Relaxed structures from a DFT study of the gas-phase protolysis Ti(N(CH3)2)4 + N2H4 → Ti(N(CH3)2)3(NH2NH) + HN(CH3)2

They can include metastable forms and fragments. Learned potentials proposed many of the starting structures.

A free molecule (6 C, 21 H, 5 N and 1 Ti atoms, singlet), relaxed in ωB97X-D3(BJ):
33
pbc="F F F"
Ti 0.038 0.503 -0.203
C 2.1 0.875 2.043
H 2.923 0.158 2.243
H 1.85 1.355 3.012
H 2.495 1.648 1.371
N 0.955 0.212 1.46
C 0.454 -0.826 2.346
H 1.229 -1.592 2.547
H 0.142 -0.413 3.327
H -0.415 -1.332 1.901
C -2.501 0.985 1.04
H -3.41 1.4 0.558
H -2.821 0.474 1.971
H -1.863 1.835 1.329
N -1.784 0.088 0.158
C -2.573 -1.048 -0.255
H -1.989 -1.697 -0.924
H -3.494 -0.738 -0.79
H -2.895 -1.659 0.614
C 1.508 -1.918 -1.205
H 1.019 -2.902 -1.354
H 1.896 -1.879 -0.177
H 2.371 -1.873 -1.9
N 0.584 -0.829 -1.43
C 0.033 -0.815 -2.771
H 0.819 -0.678 -3.54
H -0.695 0.004 -2.88
H -0.494 -1.762 -3.004
N -0.05 2.238 -1.016
H -0.377 2.854 -1.746
N 1.351 2.222 -0.816
H 1.903 2.122 -1.661
H 1.691 2.988 -0.248

The products' complex (8 C, 28 H, 6 N and 1 Ti atoms, singlet), relaxed in ωB97X-D3(BJ):
43
pbc="F F F"
Ti -0.228 -0.084 0.138
C 1.498 -2.472 -0.154
H 1.295 -3.308 0.548
H 0.815 -2.599 -1.009
H 2.535 -2.613 -0.525
N 1.309 -1.186 0.478
C 2.119 -1.04 1.668
H 1.897 -0.088 2.172
H 1.928 -1.852 2.399
H 3.202 -1.058 1.431
C -0.486 0.726 -2.945
H -0.345 0.569 -4.03
H -0.22 1.763 -2.705
H -1.542 0.569 -2.69
N 0.348 -0.177 -2.147
C 1.768 0.048 -2.415
H 2.001 0 -3.495
H 2.374 -0.69 -1.877
H 2.044 1.047 -2.044
C -1.103 2.72 -0.306
H -1.995 2.156 -0.619
H -0.829 3.409 -1.131
H -1.393 3.354 0.557
N -0.028 1.814 0.026
C 1.161 2.486 0.497
H 1.573 3.178 -0.265
H 1.949 1.754 0.735
H 0.968 3.084 1.412
C -1.197 -1.37 2.559
H -0.776 -2.191 1.959
H -0.751 -1.427 3.572
H -2.285 -1.563 2.674
N -0.935 -0.092 1.932
C -1.385 1.002 2.76
H -2.483 0.979 2.924
H -1.133 1.965 2.299
H -0.914 0.971 3.764
N -1.843 -1.901 -1.673
H -2.661 -1.709 -2.245
H -1.921 -2.864 -1.359
N -1.803 -1.02 -0.554
H 0.065 -1.127 -2.379
H -2.593 -1.163 0.064
